Relaxed structures: P21/m MoTe2(001) on P-3m1 BaMg2Sb2(0001)

6 cells of MoTe2(001) on 7 of BaMg2Sb2(0001), with [1-30] along [5-4-10]; the film is strained by +4.3% and −0.2% in the plane and −3.0% along its normal. The learned potential PET-MAD placed the film on the substrate, for up to three pairs of terminations. DFT then relaxed up to 6 Å on each side of the interface, with the rest of the substrate held and the rest of the film rigid, and the same atoms of each slab alone.

The interface (21 Ba, 42 Mg, 24 Mo, 42 Sb and 48 Te atoms), relaxed in r2SCAN+rVV10:
177
Lattice="-2.3879 12.4081 0 -9.5518 -8.2721 0 0 0 50.4" pbc="T T F"
Mg -9.556 -2.755 7.452
Mg -4.78 -2.755 7.452
Mg -7.168 1.381 7.452
Mg -2.392 1.381 7.452
Mg -9.556 5.517 7.452
Mg -4.78 5.517 7.452
Mg -2.392 9.653 7.452
Sb -9.554 -5.514 7.986
Sb -7.166 -1.378 7.986
Sb -2.39 -1.378 7.986
Sb -9.554 2.758 7.986
Sb -4.778 2.758 7.986
Sb -7.166 6.894 7.986
Sb -2.39 6.894 7.986
Ba -9.55 -8.269 10.29
Ba -7.162 -4.133 10.29
Ba -9.55 0.003 10.29
Ba -4.774 0.003 10.29
Ba -7.162 4.139 10.29
Ba -2.387 4.139 10.29
Ba -4.774 8.275 10.29
Sb -9.552 -2.757 12.473
Sb -4.776 -2.757 12.473
Sb -7.164 1.379 12.473
Sb -2.388 1.379 12.473
Sb -9.552 5.515 12.473
Sb -4.776 5.515 12.473
Sb -2.388 9.651 12.473
Mg -9.552 -5.515 13.35
Mg -7.164 -1.379 13.35
Mg -2.388 -1.379 13.35
Mg -9.552 2.757 13.35
Mg -4.776 2.757 13.35
Mg -7.164 6.893 13.35
Mg -2.388 6.893 13.35
Mg -9.552 -2.757 15.368
Mg -4.776 -2.757 15.368
Mg -7.164 1.379 15.368
Mg -2.388 1.379 15.368
Mg -9.552 5.515 15.368
Mg -4.776 5.515 15.368
Mg -2.388 9.651 15.368
Sb -9.552 -5.515 16.246
Sb -7.164 -1.379 16.246
Sb -2.388 -1.379 16.246
Sb -9.552 2.757 16.246
Sb -4.776 2.757 16.246
Sb -7.164 6.893 16.246
Sb -2.388 6.893 16.246
Ba -7.164 -4.136 18.434
Ba -9.552 0 18.434
Ba -4.776 0 18.434
Ba 0 0 18.434
Ba -7.164 4.136 18.434
Ba -2.388 4.136 18.434
Ba -4.776 8.272 18.434
Sb -9.552 -2.757 20.621
Sb -4.776 -2.757 20.621
Sb -7.164 1.379 20.621
Sb -2.388 1.379 20.621
Sb -9.552 5.515 20.621
Sb -4.776 5.515 20.621
Sb -2.388 9.651 20.621
Mg -9.552 -5.515 21.499
Mg -7.164 -1.379 21.499
Mg -2.388 -1.379 21.499
Mg -9.552 2.757 21.499
Mg -4.776 2.757 21.499
Mg -7.164 6.893 21.499
Mg -2.388 6.893 21.499
Mg -9.552 -2.757 23.517
Mg -4.776 -2.757 23.517
Mg -7.164 1.379 23.517
Mg -2.388 1.379 23.517
Mg -9.552 5.515 23.517
Mg -4.776 5.515 23.517
Mg -2.388 9.651 23.517
Sb -9.552 -5.515 24.395
Sb -7.164 -1.379 24.395
Sb -2.388 -1.379 24.395
Sb -9.552 2.757 24.395
Sb -4.776 2.757 24.395
Sb -7.164 6.893 24.395
Sb -2.388 6.893 24.395
Ba -7.167 -4.151 26.631
Ba -9.525 -0.004 26.589
Ba -4.809 -0.009 26.604
Ba -11.919 4.136 26.569
Ba -7.194 4.147 26.615
Ba -2.395 4.145 26.567
Ba -4.788 8.281 26.601
Sb -9.576 -2.786 28.722
Sb -2.375 1.387 28.698
Sb -2.34 9.645 28.713
Sb -7.193 1.406 28.826
Sb -9.599 5.493 28.791
Sb -4.796 5.551 28.803
Sb -4.81 -2.741 29.013
Mg -2.342 -1.378 29.412
Mg -4.769 2.78 29.423
Mg -2.376 6.888 29.459
Mg -9.588 -5.577 29.644
Mg -7.213 6.863 29.613
Mg -7.232 -1.31 29.669
Mg -9.564 2.778 29.738
Te -8.239 -3.208 32.117
Te -10.756 -0.61 32.141
Te -5.819 3.514 32.136
Te -3.639 10.54 32.117
Te -3.585 0.774 32.18
Te -8.321 6.305 32.347
Te -9.519 -6.586 32.655
Te -7.036 0.105 32.712
Te -2.29 4.292 32.693
Te -9.499 2.823 32.753
Te -4.753 7.06 32.803
Te -4.715 -2.618 32.907
Mo -2.859 8.789 33.989
Mo -7.717 -4.904 34.106
Mo -9.935 -2.384 34.055
Mo -2.843 -0.915 34.135
Mo -5.153 1.754 34.108
Mo -7.43 4.347 34.072
Mo -9.32 0.35 34.199
Mo -2.395 11.763 34.159
Mo -7.075 -2.212 34.347
Mo -2.323 1.947 34.274
Mo -4.61 4.639 34.265
Mo -7.098 7.398 34.41
Te -9.885 5.013 35.43
Te -2.756 6.358 35.524
Te -9.978 -4.702 35.63
Te -7.55 2.085 35.585
Te -5.151 9.075 35.58
Te -5.174 -0.578 35.654
Te -11.051 1.607 35.975
Te -8.77 -1.296 36.246
Te -1.524 0.193 36.199
Te -3.921 2.908 36.221
Te -6.319 5.558 36.213
Te -6.387 -4.006 36.279
Te -8.668 -6.02 38.974
Te -3.892 -1.884 38.974
Te -6.28 0.873 38.974
Te -8.668 3.631 38.974
Te -1.504 5.009 38.974
Te -3.892 7.767 38.974
Te -7.507 -2.606 39.602
Te -9.895 0.151 39.602
Te -2.731 1.53 39.602
Te -5.119 4.287 39.602
Te -7.507 7.045 39.602
Te -2.731 11.181 39.602
Mo -9.388 -4.234 40.89
Mo -4.613 -0.098 40.89
Mo -7 2.659 40.89
Mo -9.388 5.417 40.89
Mo -2.225 6.795 40.89
Mo -4.613 9.553 40.89
Mo -5.133 -2.971 41.091
Mo -7.521 -0.214 41.091
Mo -0.357 1.165 41.091
Mo -9.909 2.543 41.091
Mo -2.745 3.922 41.091
Mo -5.133 6.679 41.091
Te -7.024 -4.61 42.424
Te -9.412 -1.852 42.424
Te -2.248 -0.474 42.424
Te -4.636 2.284 42.424
Te -7.024 5.041 42.424
Te -2.248 9.177 42.424
Te -5.854 -1.181 43.012
Te -8.242 1.577 43.012
Te -1.078 2.955 43.012
Te -10.63 4.334 43.012
Te -3.466 5.713 43.012
Te -5.854 8.47 43.012

The strained slab of P21/m MoTe2(001) alone (24 Mo and 48 Te atoms), relaxed in r2SCAN+rVV10:
72
Lattice="-2.3879 12.4081 0 -9.5518 -8.2721 0 0 0 24" pbc="T T F"
Te -8.431 -3.348 6.56
Te -10.819 -0.593 6.56
Te -3.656 0.787 6.558
Te -6.043 3.544 6.562
Te -8.434 6.302 6.561
Te -3.656 10.439 6.561
Te -9.602 -6.767 7.147
Te -4.828 -2.633 7.147
Te -7.212 0.123 7.148
Te -2.436 4.257 7.148
Te -4.826 7.018 7.15
Te -9.602 2.881 7.152
Mo -7.703 -5.125 8.475
Mo -10.087 -2.373 8.475
Mo -2.929 -0.989 8.474
Mo -5.309 1.762 8.475
Mo -7.702 4.522 8.474
Mo -2.924 8.658 8.473
Mo -7.186 -2.265 8.696
Mo -9.568 0.485 8.694
Mo -2.411 1.87 8.694
Mo -4.796 4.626 8.695
Mo -7.191 7.39 8.695
Mo -2.417 11.528 8.695
Te -10.064 -4.759 9.974
Te -5.287 -0.622 9.973
Te -7.674 2.132 9.972
Te -10.065 4.894 9.971
Te -2.899 6.27 9.97
Te -5.288 9.028 9.97
Te -6.458 -4.045 10.61
Te -8.846 -1.291 10.61
Te -1.685 0.09 10.61
Te -11.233 1.468 10.604
Te -4.069 2.847 10.609
Te -6.459 5.604 10.606
Te -8.944 -6.196 13.364
Te -4.169 -2.06 13.364
Te -6.556 0.697 13.364
Te -8.944 3.455 13.364
Te -1.781 4.833 13.364
Te -4.169 7.591 13.364
Te -7.784 -2.782 13.992
Te -10.172 -0.025 13.992
Te -3.008 1.354 13.992
Te -5.396 4.111 13.992
Te -7.784 6.869 13.992
Te -3.008 11.005 13.992
Mo -9.665 -4.41 15.28
Mo -4.889 -0.274 15.28
Mo -7.277 2.483 15.28
Mo -9.665 5.241 15.28
Mo -2.501 6.619 15.28
Mo -4.889 9.377 15.28
Mo -5.41 -3.147 15.482
Mo -7.797 -0.39 15.482
Mo -0.634 0.989 15.482
Mo -10.185 2.368 15.482
Mo -3.022 3.746 15.482
Mo -5.41 6.503 15.482
Te -7.301 -4.786 16.815
Te -9.689 -2.028 16.815
Te -2.525 -0.65 16.815
Te -4.913 2.108 16.815
Te -7.301 4.865 16.815
Te -2.525 9.001 16.815
Te -6.131 -1.356 17.402
Te -8.519 1.401 17.402
Te -1.355 2.78 17.402
Te -10.907 4.158 17.402
Te -3.743 5.537 17.402
Te -6.131 8.294 17.402

The interface (21 Ba, 42 Mg, 24 Mo, 42 Sb and 48 Te atoms), relaxed in r2SCAN+rVV10:
177
Lattice="-2.3879 12.4081 0 -9.5518 -8.2721 0 0 0 50.4" pbc="T T F"
Mg -9.556 -2.755 7.445
Mg -4.78 -2.755 7.445
Mg -7.168 1.381 7.445
Mg -2.392 1.381 7.445
Mg -9.556 5.517 7.445
Mg -4.78 5.517 7.445
Mg -2.392 9.653 7.445
Sb -9.554 -5.514 7.978
Sb -7.166 -1.378 7.978
Sb -2.39 -1.378 7.978
Sb -9.554 2.758 7.978
Sb -4.778 2.758 7.978
Sb -7.166 6.894 7.978
Sb -2.39 6.894 7.978
Ba -9.55 -8.269 10.282
Ba -7.162 -4.133 10.282
Ba -9.55 0.003 10.282
Ba -4.774 0.003 10.282
Ba -7.162 4.139 10.282
Ba -2.387 4.139 10.282
Ba -4.774 8.275 10.282
Sb -9.552 -2.757 12.465
Sb -4.776 -2.757 12.465
Sb -7.164 1.379 12.465
Sb -2.388 1.379 12.465
Sb -9.552 5.515 12.465
Sb -4.776 5.515 12.465
Sb -2.388 9.651 12.465
Mg -9.552 -5.515 13.342
Mg -7.164 -1.379 13.342
Mg -2.388 -1.379 13.342
Mg -9.552 2.757 13.342
Mg -4.776 2.757 13.342
Mg -7.164 6.893 13.342
Mg -2.388 6.893 13.342
Mg -9.552 -2.757 15.361
Mg -4.776 -2.757 15.361
Mg -7.164 1.379 15.361
Mg -2.388 1.379 15.361
Mg -9.552 5.515 15.361
Mg -4.776 5.515 15.361
Mg -2.388 9.651 15.361
Sb -9.552 -5.515 16.238
Sb -7.164 -1.379 16.238
Sb -2.388 -1.379 16.238
Sb -9.552 2.757 16.238
Sb -4.776 2.757 16.238
Sb -7.164 6.893 16.238
Sb -2.388 6.893 16.238
Ba -7.164 -4.136 18.426
Ba -9.552 0 18.426
Ba -4.776 0 18.426
Ba 0 0 18.426
Ba -7.164 4.136 18.426
Ba -2.388 4.136 18.426
Ba -4.776 8.272 18.426
Sb -9.552 -2.757 20.614
Sb -4.776 -2.757 20.614
Sb -7.164 1.379 20.614
Sb -2.388 1.379 20.614
Sb -9.552 5.515 20.614
Sb -4.776 5.515 20.614
Sb -2.388 9.651 20.614
Mg -9.552 -5.515 21.491
Mg -7.164 -1.379 21.491
Mg -2.388 -1.379 21.491
Mg -9.552 2.757 21.491
Mg -4.776 2.757 21.491
Mg -7.164 6.893 21.491
Mg -2.388 6.893 21.491
Mg -9.552 -2.757 23.509
Mg -4.776 -2.757 23.509
Mg -7.164 1.379 23.509
Mg -2.388 1.379 23.509
Mg -9.552 5.515 23.509
Mg -4.776 5.515 23.509
Mg -2.388 9.651 23.509
Sb -9.552 -5.515 24.387
Sb -7.164 -1.379 24.387
Sb -2.388 -1.379 24.387
Sb -9.552 2.757 24.387
Sb -4.776 2.757 24.387
Sb -7.164 6.893 24.387
Sb -2.388 6.893 24.387
Ba -7.168 -4.149 26.62
Ba -9.525 -0.003 26.585
Ba -4.806 -0.006 26.596
Ba -11.916 4.138 26.563
Ba -7.191 4.147 26.609
Ba -2.396 4.145 26.56
Ba -4.783 8.284 26.593
Sb -9.58 -2.787 28.718
Sb -2.37 1.388 28.69
Sb -2.337 9.65 28.711
Sb -7.189 1.406 28.837
Sb -9.592 5.499 28.783
Sb -4.789 5.553 28.791
Sb -4.803 -2.737 28.972
Mg -2.341 -1.376 29.404
Mg -4.763 2.781 29.423
Mg -2.374 6.893 29.468
Mg -9.582 -5.573 29.638
Mg -7.226 -1.325 29.635
Mg -7.204 6.875 29.585
Mg -9.561 2.79 29.733
Te -8.207 -3.101 32.115
Te -10.728 -0.512 32.146
Te -5.799 3.609 32.134
Te -3.612 10.641 32.113
Te -3.565 0.877 32.186
Te -8.289 6.403 32.335
Te -9.49 -6.487 32.65
Te -7.01 0.215 32.725
Te -2.258 4.395 32.694
Te -9.472 2.922 32.751
Te -4.72 7.163 32.789
Te -4.686 -2.516 32.899
Mo -2.836 8.894 33.99
Mo -7.682 -4.811 34.095
Mo -9.9 -2.288 34.06
Mo -2.812 -0.818 34.134
Mo -5.131 1.863 34.117
Mo -7.408 4.453 34.068
Mo -9.298 0.454 34.208
Mo -2.365 11.862 34.157
Mo -7.044 -2.109 34.346
Mo -2.292 2.047 34.273
Mo -4.584 4.743 34.258
Mo -7.061 7.495 34.397
Te -9.861 5.11 35.432
Te -2.728 6.46 35.519
Te -9.944 -4.606 35.628
Te -7.523 2.188 35.59
Te -5.124 9.174 35.582
Te -5.146 -0.479 35.656
Te -11.027 1.71 35.98
Te -8.734 -1.192 36.249
Te -1.493 0.296 36.197
Te -3.884 3.02 36.218
Te -6.286 5.663 36.206
Te -6.349 -3.906 36.267
Te -8.474 -5.782 38.96
Te -3.698 -1.646 38.96
Te -6.086 1.111 38.96
Te -8.474 3.869 38.96
Te -1.31 5.247 38.96
Te -3.698 8.005 38.96
Te -7.308 -2.358 39.585
Te -9.696 0.399 39.585
Te -2.533 1.778 39.585
Te -4.92 4.535 39.585
Te -7.308 7.293 39.585
Te -2.533 11.429 39.585
Mo -9.192 -3.995 40.872
Mo -4.416 0.141 40.872
Mo -6.804 2.899 40.872
Mo -9.192 5.656 40.872
Mo -2.028 7.035 40.872
Mo -4.416 9.792 40.872
Mo -9.721 -6.861 41.08
Mo -4.945 -2.725 41.08
Mo -7.333 0.033 41.08
Mo -9.721 2.79 41.08
Mo -2.557 4.169 41.08
Mo -4.945 6.926 41.08
Te -6.832 -4.36 42.402
Te -9.22 -1.602 42.402
Te -2.056 -0.224 42.402
Te -4.444 2.534 42.402
Te -6.832 5.291 42.402
Te -2.056 9.427 42.402
Te -5.663 -0.932 43.003
Te -8.051 1.826 43.003
Te -0.887 3.204 43.003
Te -10.439 4.583 43.003
Te -3.275 5.962 43.003
Te -5.663 8.719 43.003

The strained slab of P21/m MoTe2(001) alone (24 Mo and 48 Te atoms), relaxed in r2SCAN+rVV10:
72
Lattice="-2.3879 12.4081 0 -9.5518 -8.2721 0 0 0 24" pbc="T T F"
Te -3.508 1 6.55
Te -8.284 -3.135 6.553
Te -10.674 -0.379 6.553
Te -5.898 3.759 6.554
Te -8.287 6.516 6.551
Te -3.51 10.654 6.553
Te -9.45 -6.55 7.136
Te -4.677 -2.416 7.137
Te -7.062 0.342 7.138
Te -9.454 3.099 7.141
Te -2.287 4.476 7.141
Te -4.676 7.237 7.138
Mo -7.55 -4.912 8.468
Mo -9.939 -2.156 8.468
Mo -2.779 -0.774 8.468
Mo -5.16 1.978 8.467
Mo -7.557 4.742 8.467
Mo -2.777 8.876 8.467
Mo -7.035 -2.05 8.684
Mo -9.421 0.704 8.681
Mo -2.256 2.081 8.681
Mo -4.651 4.847 8.683
Mo -7.04 7.604 8.681
Mo -2.268 11.745 8.683
Te -9.915 -4.547 9.967
Te -5.139 -0.408 9.966
Te -7.526 2.346 9.963
Te -9.917 5.108 9.966
Te -2.752 6.486 9.963
Te -5.14 9.241 9.965
Te -6.3 -3.822 10.598
Te -8.69 -1.068 10.598
Te -1.528 0.312 10.601
Te -11.077 1.692 10.594
Te -3.911 3.07 10.594
Te -6.305 5.827 10.596
Te -8.527 -5.756 13.358
Te -3.751 -1.62 13.358
Te -6.139 1.137 13.358
Te -8.527 3.894 13.358
Te -1.363 5.273 13.358
Te -3.751 8.031 13.358
Te -7.361 -2.332 13.983
Te -9.749 0.425 13.983
Te -2.585 1.804 13.983
Te -4.973 4.561 13.983
Te -7.361 7.319 13.983
Te -2.585 11.455 13.983
Mo -9.245 -3.969 15.27
Mo -4.469 0.167 15.27
Mo -6.857 2.924 15.27
Mo -9.245 5.682 15.27
Mo -2.081 7.061 15.27
Mo -4.469 9.818 15.27
Mo -9.773 -6.835 15.477
Mo -4.997 -2.699 15.477
Mo -7.385 0.058 15.477
Mo -9.773 2.816 15.477
Mo -2.609 4.194 15.477
Mo -4.997 6.952 15.477
Te -6.884 -4.334 16.8
Te -9.272 -1.576 16.8
Te -2.108 -0.198 16.8
Te -4.496 2.56 16.8
Te -6.884 5.317 16.8
Te -2.108 9.453 16.8
Te -5.716 -0.906 17.4
Te -8.104 1.851 17.4
Te -0.94 3.23 17.4
Te -10.492 4.609 17.4
Te -3.328 5.987 17.4
Te -5.716 8.745 17.4
